Relaxed crystal structures

Y2Rh3Si5 (Ibam), relaxed in r2SCAN:
{"group": "Ibam", "cell": {"a": 9.85, "b": 11.579, "c": 5.719}, "sites": [["Y", "8j", 0.2311, 0.3685, 0], ["Rh", "4a", 0, 0, 0.25], ["Rh", "8j", 0.1095, 0.6398, 0], ["Si", "4b", 0.5, 0, 0.25], ["Si", "8g", 0, 0.2221, 0.25], ["Si", "8j", 0.1568, 0.1056, 0]]}

La2Pt3Si5 (Ibam), relaxed in r2SCAN:
{"group": "Ibam", "cell": {"a": 10.037, "b": 11.754, "c": 6.13}, "sites": [["La", "8j", 0.2343, 0.3715, 0], ["Pt", "4a", 0, 0, 0.25], ["Pt", "8j", 0.1106, 0.6349, 0], ["Si", "4b", 0.5, 0, 0.25], ["Si", "8g", 0, 0.2314, 0.25], ["Si", "8j", 0.1451, 0.1144, 0]]}

Y2Rh3PtSi4 (Ibam), relaxed in r2SCAN:
{"group": "Ibam", "cell": {"a": 9.998, "b": 11.403, "c": 5.746}, "sites": [["Y", "8j", 0.2513, 0.3752, 0], ["Rh", "4a", 0, 0, 0.25], ["Pt", "4b", 0.5, 0, 0.25], ["Rh", "8g", 0, 0.2505, 0.25], ["Si", "8j", 0.1328, 0.629, 0], ["Si", "8j", 0.1275, 0.1249, 0]]}

La2Pt5Si3 (Ibam), relaxed in r2SCAN:
{"group": "Ibam", "cell": {"a": 9.837, "b": 12.957, "c": 5.843}, "sites": [["La", "8j", 0.2648, 0.3708, 0], ["Si", "4a", 0, 0, 0.25], ["Si", "8j", 0.139, 0.6104, 0], ["Pt", "4b", 0.5, 0, 0.25], ["Pt", "8g", 0, 0.281, 0.25], ["Pt", "8j", 0.117, 0.1208, 0]]}

Gd2Rh3Si5 (Ibam), relaxed in r2SCAN:
{"group": "Ibam", "cell": {"a": 9.865, "b": 11.644, "c": 5.735}, "sites": [["Gd", "8j", 0.2314, 0.3685, 0], ["Rh", "4a", 0, 0, 0.25], ["Rh", "8j", 0.1089, 0.6396, 0], ["Si", "4b", 0.5, 0, 0.25], ["Si", "8g", 0, 0.2221, 0.25], ["Si", "8j", 0.1562, 0.1057, 0]]}

Y2RhPt4Si3 (Ibam), relaxed in r2SCAN:
{"group": "Ibam", "cell": {"a": 9.604, "b": 12.76, "c": 5.673}, "sites": [["Y", "8j", 0.2632, 0.3708, 0], ["Si", "4a", 0, 0, 0.25], ["Si", "8j", 0.1392, 0.6064, 0], ["Rh", "4b", 0.5, 0, 0.25], ["Pt", "8g", 0, 0.2815, 0.25], ["Pt", "8j", 0.1183, 0.1219, 0]]}

CePt3Si (P4mm), relaxed in r2SCAN:
{"group": "P4mm", "cell": {"a": 4.089, "c": 5.485}, "sites": [["Ce", "1b", 0.5, 0.5, 0.147], ["Pt", "2c", 0.5, 0, 0.6522], ["Pt", "1a", 0, 0, 0.0068], ["Si", "1a", 0, 0, 0.4266]]}

La2RhPt4Si3 (Ibam), relaxed in r2SCAN:
{"group": "Ibam", "cell": {"a": 9.787, "b": 12.936, "c": 5.829}, "sites": [["La", "8j", 0.2645, 0.3694, 0], ["Si", "4a", 0, 0, 0.25], ["Si", "8j", 0.1343, 0.607, 0], ["Rh", "4b", 0.5, 0, 0.25], ["Pt", "8g", 0, 0.2808, 0.25], ["Pt", "8j", 0.1189, 0.1201, 0]]}

Y2Rh3PtSi4 (P4/nmm), relaxed in r2SCAN:
{"group": "P4/nmm", "origin": 2, "cell": {"a": 4.067, "c": 19.931}, "sites": [["Si", "2a", 0.75, 0.25, 0], ["Pt", "2c", 0.25, 0.25, 0.0658], ["Si", "2c", 0.25, 0.25, 0.1873], ["Rh", "4f", 0.75, 0.25, 0.2521], ["Si", "2c", 0.25, 0.25, 0.6858], ["Si", "2c", 0.25, 0.25, 0.5633], ["Rh", "2b", 0.75, 0.25, 0.5], ["Y", "2c", 0.25, 0.25, 0.8733], ["Y", "2c", 0.25, 0.25, 0.3768]]}

Y2Rh3PtSi4 (P4mm), relaxed in r2SCAN:
{"group": "P4mm", "cell": {"a": 4.1, "c": 9.853}, "sites": [["Si", "2c", 0.5, 0, 0], ["Pt", "1a", 0, 0, 0.1345], ["Si", "1a", 0, 0, 0.3783], ["Rh", "2c", 0.5, 0, 0.5045], ["Si", "1b", 0.5, 0.5, 0.6343], ["Rh", "1b", 0.5, 0.5, 0.877], ["Y", "1b", 0.5, 0.5, 0.2487], ["Y", "1a", 0, 0, 0.7572]]}
